Relaxed structures from a DFT study of these cases:
- Pt in place of one Si atom in the top plane of the Si-terminated MnP-type RhSi(011) surface; axes b < a < c
- Pt in place of one Si atom 1.4 Å below the Si-terminated MnP-type RhSi(011) surface; axes b < a < c
- Pt in place of one Si atom 2.6 Å below the Si-terminated MnP-type RhSi(011) surface; axes b < a < c
- Pt in place of one Si atom 4.2 Å below the Si-terminated MnP-type RhSi(011) surface; axes b < a < c

They can include metastable forms, forms that only their symmetry keeps from distorting, and reference structures, such as a clean host or a free molecule. Many lattices were held, and may come from another functional. Learned potentials proposed many of the starting structures, and made any amorphous part.

A slab (1 Pt, 32 Rh and 31 Si atoms), relaxed in rev-vdW-DF2 with the first 20 atoms held:
64
Lattice="9.0261 0 0 -2.1576 8.7645 0 0 0 23.6" pbc="T T F"
Si 0.008 1.305 5.5
Si 6.682 4.062 5.5
Si 3.442 5.688 5.5
Si 1.09 8.444 5.5
Rh -0.078 3.615 6.226
Rh 4.418 3.594 6.226
Rh -1.174 7.976 6.226
Rh 3.356 7.998 6.226
Rh 2.271 1.739 6.491
Rh 6.801 1.761 6.491
Rh 1.209 6.143 6.491
Rh 5.705 6.121 6.491
Si 4.537 1.292 7.217
Si 2.185 4.05 7.217
Si -1.054 5.675 7.217
Si 5.619 8.432 7.217
Si 1.077 0.468 8.293
Si 7.751 3.225 8.293
Si 4.511 4.85 8.293
Si 2.159 7.607 8.293
Rh -0.098 7.118 9.046
Rh 4.463 7.151 9.043
Rh 5.502 2.736 9.055
Rh 1.02 2.767 9.064
Rh 3.344 0.878 9.273
Rh 7.899 0.925 9.281
Rh 2.307 5.306 9.274
Rh 6.787 5.26 9.301
Si 5.64 0.447 9.976
Si 3.261 3.187 10.001
Si 0.044 4.825 9.995
Si 6.699 7.581 10.021
Si -0.202 2.376 11.112
Si 5.585 4.027 11.1
Si 3.242 6.772 11.088
Si -0.016 8.399 11.102
Rh 6.55 1.919 11.813
Rh 0.964 6.295 11.784
Rh 5.492 6.337 11.848
Rh 2.055 1.949 11.86
Rh 4.412 0.052 11.972
Rh 7.841 4.437 12.033
Rh 3.353 4.489 12.026
Rh 8.959 0.092 12.053
Si 4.322 2.354 12.743
Si 1.108 4.014 12.784
Si -1.248 6.753 12.786
Si 4.509 8.402 12.805
Si 6.706 3.156 13.944
Si 1.253 7.464 13.908
Si 4.345 5.806 13.963
Si 0.982 1.531 14.086
Rh 3.349 0.981 14.46
Rh 7.68 0.988 14.564
Rh 2.055 5.315 14.573
Rh 6.698 5.493 14.555
Rh -0.146 3.613 14.71
Rh 4.487 3.524 14.751
Rh -1.024 7.966 14.793
Rh 3.45 7.9 14.87
Si 5.718 7.488 15.314
Si 5.472 1.467 15.422
Si -0.092 5.876 15.439
Pt 2.082 2.861 15.806

A slab (1 Pt, 32 Rh and 31 Si atoms), relaxed in rev-vdW-DF2 with the first 20 atoms held:
64
Lattice="9.0261 0 0 -2.1576 8.7645 0 0 0 23.6" pbc="T T F"
Si 0.008 1.305 5.5
Si 6.682 4.062 5.5
Si 3.442 5.688 5.5
Si 1.09 8.444 5.5
Rh -0.078 3.615 6.226
Rh 4.418 3.594 6.226
Rh -1.174 7.976 6.226
Rh 3.356 7.998 6.226
Rh 2.271 1.739 6.491
Rh 6.801 1.761 6.491
Rh 1.209 6.143 6.491
Rh 5.705 6.121 6.491
Si 4.537 1.292 7.217
Si 2.185 4.05 7.217
Si -1.054 5.675 7.217
Si 5.619 8.432 7.217
Si 1.077 0.468 8.293
Si 7.751 3.225 8.293
Si 4.511 4.85 8.293
Si 2.159 7.607 8.293
Rh 4.455 7.155 9.039
Rh 5.507 2.733 9.064
Rh 1.011 2.774 9.053
Rh -0.093 7.119 9.061
Rh 3.348 0.876 9.252
Rh 7.891 0.93 9.274
Rh 2.31 5.307 9.265
Rh 6.786 5.26 9.296
Si 5.625 0.447 9.995
Si 3.261 3.18 9.994
Si 0.045 4.824 9.989
Si 6.691 7.578 10.001
Si -0.192 2.37 11.143
Si 5.59 4.021 11.102
Si 3.245 6.777 11.089
Si -0.003 8.412 11.12
Rh 6.556 1.91 11.832
Rh 2.104 1.978 11.77
Rh 0.979 6.287 11.779
Rh 5.502 6.336 11.833
Rh 4.4 0.061 12.029
Rh 8.953 0.098 11.967
Rh 3.376 4.495 11.997
Rh 7.847 4.454 12.028
Si 1.135 3.981 12.74
Si 4.273 2.365 12.78
Si -1.244 6.805 12.789
Si 4.538 8.39 12.768
Si 6.681 3.212 13.888
Si 1.225 7.483 13.89
Si 4.38 5.847 13.964
Rh 3.214 1.039 14.532
Rh 7.568 1.071 14.536
Rh 2.108 5.302 14.537
Rh 6.684 5.495 14.532
Rh -0.12 3.528 14.646
Rh 4.476 3.577 14.793
Rh 3.429 7.899 14.8
Rh -0.925 7.837 14.908
Si 5.382 1.448 15.314
Si -0.073 5.745 15.33
Si 5.776 7.591 15.329
Si 2.22 3.091 15.372
Pt 0.797 1.411 15.935

A slab (1 Pt, 32 Rh and 31 Si atoms), relaxed in rev-vdW-DF2 with the first 20 atoms held:
64
Lattice="9.0261 0 0 -2.1576 8.7645 0 0 0 23.6" pbc="T T F"
Si 0.008 1.305 5.5
Si 6.682 4.062 5.5
Si 3.442 5.688 5.5
Si 1.09 8.444 5.5
Rh -0.078 3.615 6.226
Rh 4.418 3.594 6.226
Rh -1.174 7.976 6.226
Rh 3.356 7.998 6.226
Rh 2.271 1.739 6.491
Rh 6.801 1.761 6.491
Rh 1.209 6.143 6.491
Rh 5.705 6.121 6.491
Si 4.537 1.292 7.217
Si 2.185 4.05 7.217
Si -1.054 5.675 7.217
Si 5.619 8.432 7.217
Si 1.077 0.468 8.293
Si 7.751 3.225 8.293
Si 4.511 4.85 8.293
Si 2.159 7.607 8.293
Rh 1.002 2.787 9.027
Rh -0.094 7.109 9.045
Rh 5.506 2.727 9.063
Rh 4.438 7.151 9.066
Rh 3.348 0.874 9.232
Rh 7.883 0.919 9.272
Rh 6.785 5.244 9.286
Rh 2.301 5.312 9.28
Si 5.604 0.44 10.044
Si 3.305 3.215 9.962
Si 0.043 4.84 10.026
Si 6.694 7.542 9.968
Si -0.224 2.385 11.097
Si 5.606 3.983 11.139
Si 3.25 6.742 11.14
Si 0.029 8.367 11.102
Rh 2.106 1.977 11.588
Rh 5.526 6.31 11.842
Rh 8.946 0.095 11.905
Rh 6.556 1.885 11.859
Rh 0.974 6.289 11.87
Rh 3.386 4.443 12.045
Rh 4.407 0.032 12.123
Rh 7.878 4.418 12.067
Si 1.133 3.947 12.824
Si 4.576 8.356 12.846
Si 4.269 2.293 12.899
Si -1.244 6.803 12.878
Pt 1.196 1.347 13.927
Si 6.822 3.058 13.963
Si 4.472 5.697 13.987
Si 1.335 7.394 14.03
Rh 2.206 5.196 14.636
Rh 6.807 5.368 14.609
Rh 7.754 0.871 14.664
Rh -0.018 3.477 14.846
Rh 3.559 0.873 14.885
Rh 4.635 3.454 14.913
Rh 3.567 7.766 14.883
Rh -0.862 7.752 15.063
Si 2.336 2.914 15.288
Si 5.818 7.356 15.372
Si 5.679 1.364 15.518
Si 0.037 5.681 15.47

A slab (1 Pt, 32 Rh and 31 Si atoms), relaxed in rev-vdW-DF2 with the first 20 atoms held:
64
Lattice="9.0261 0 0 -2.1576 8.7645 0 0 0 23.6" pbc="T T F"
Si 0.008 1.305 5.5
Si 6.682 4.062 5.5
Si 3.442 5.688 5.5
Si 1.09 8.444 5.5
Rh -0.078 3.615 6.226
Rh 4.418 3.594 6.226
Rh -1.174 7.976 6.226
Rh 3.356 7.998 6.226
Rh 2.271 1.739 6.491
Rh 6.801 1.761 6.491
Rh 1.209 6.143 6.491
Rh 5.705 6.121 6.491
Si 4.537 1.292 7.217
Si 2.185 4.05 7.217
Si -1.054 5.675 7.217
Si 5.619 8.432 7.217
Si 1.077 0.468 8.293
Si 7.751 3.225 8.293
Si 4.511 4.85 8.293
Si 2.159 7.607 8.293
Rh 1.015 2.783 9.013
Rh 5.495 2.746 9.089
Rh -0.084 7.113 9.075
Rh 4.456 7.147 9.067
Rh 7.904 0.919 9.238
Rh 3.35 0.887 9.289
Rh 6.779 5.245 9.283
Rh 2.3 5.311 9.265
Si 5.635 0.445 9.963
Si 3.273 3.194 10.017
Si 0.036 4.834 9.992
Si 6.701 7.565 10.007
Si -0.183 2.375 11.053
Si 3.203 6.769 11.093
Si 0.008 8.427 11.11
Si 5.515 3.932 11.235
Rh 6.663 1.817 11.691
Rh 2.021 2.009 11.752
Rh 0.913 6.306 11.835
Rh 5.485 6.314 11.827
Rh 4.423 0.009 12.013
Rh 8.991 0.071 12.031
Rh 7.82 4.417 12.006
Rh 3.265 4.576 11.987
Si 4.561 8.38 12.746
Si 1.067 4 12.781
Si -1.288 6.74 12.774
Pt 4.45 2.431 13.073
Si 0.98 1.496 13.944
Si 6.641 3.197 13.895
Si 4.275 5.752 13.983
Si 1.13 7.644 13.973
Rh 7.649 1.024 14.476
Rh 1.993 5.407 14.512
Rh 6.631 5.489 14.525
Rh 3.366 7.972 14.727
Rh -0.11 3.577 14.751
Rh -1.143 7.99 14.799
Rh 3.116 1.093 15.021
Si 5.418 1.557 15.288
Rh 4.37 3.754 15.343
Si -0.186 5.89 15.332
Si 5.609 7.515 15.273
Si 2.133 3.181 15.488

A slab (1 Pt, 32 Rh and 31 Si atoms), relaxed in rev-vdW-DF2 with the first 20 atoms held:
64
Lattice="9.0261 0 0 -2.1576 8.7645 0 0 0 23.6" pbc="T T F"
Si 0.008 1.305 5.5
Si 6.682 4.062 5.5
Si 3.442 5.688 5.5
Si 1.09 8.444 5.5
Rh -0.078 3.615 6.226
Rh 4.418 3.594 6.226
Rh -1.174 7.976 6.226
Rh 3.356 7.998 6.226
Rh 2.271 1.739 6.491
Rh 6.801 1.761 6.491
Rh 1.209 6.143 6.491
Rh 5.705 6.121 6.491
Si 4.537 1.292 7.217
Si 2.185 4.05 7.217
Si -1.054 5.675 7.217
Si 5.619 8.432 7.217
Si 1.077 0.468 8.293
Si 7.751 3.225 8.293
Si 4.511 4.85 8.293
Si 2.159 7.607 8.293
Rh 5.5 2.685 8.874
Rh -0.111 7.125 9.05
Rh 1.018 2.778 9.084
Rh 4.447 7.151 9.098
Rh 6.757 5.252 9.169
Rh 3.324 0.893 9.291
Rh 7.908 0.916 9.293
Rh 2.305 5.285 9.31
Si 5.636 0.498 10.007
Si -0.011 4.836 10.005
Si 6.673 7.53 10.036
Si 3.29 3.21 10.105
Si -0.229 2.398 11.098
Pt 5.342 3.97 11.142
Si 3.131 6.804 11.104
Si -0.069 8.473 11.094
Rh 0.837 6.366 11.753
Rh 6.631 1.802 11.874
Rh 2.002 2.012 11.872
Rh 5.374 6.468 11.922
Rh 4.341 0.086 11.994
Rh 8.928 0.114 12.047
Rh 7.841 4.413 12.06
Rh 3.063 4.664 12.224
Si 4.299 2.409 12.648
Si -1.327 6.756 12.769
Si 0.955 4.09 12.945
Si 4.441 8.425 12.859
Si 6.761 3.158 13.942
Si 1.135 7.486 13.942
Si 0.856 1.457 13.994
Si 4.245 5.862 14.028
Rh 3.214 1.086 14.476
Rh 6.627 5.474 14.529
Rh 7.629 0.965 14.635
Rh 4.46 3.578 14.665
Rh 2.023 5.35 14.825
Rh -1.141 7.956 14.79
Rh 3.324 7.934 14.885
Rh -0.088 3.525 14.952
Si 5.417 1.501 15.296
Si 2.224 3.049 15.384
Si -0.195 5.87 15.39
Si 5.626 7.481 15.375
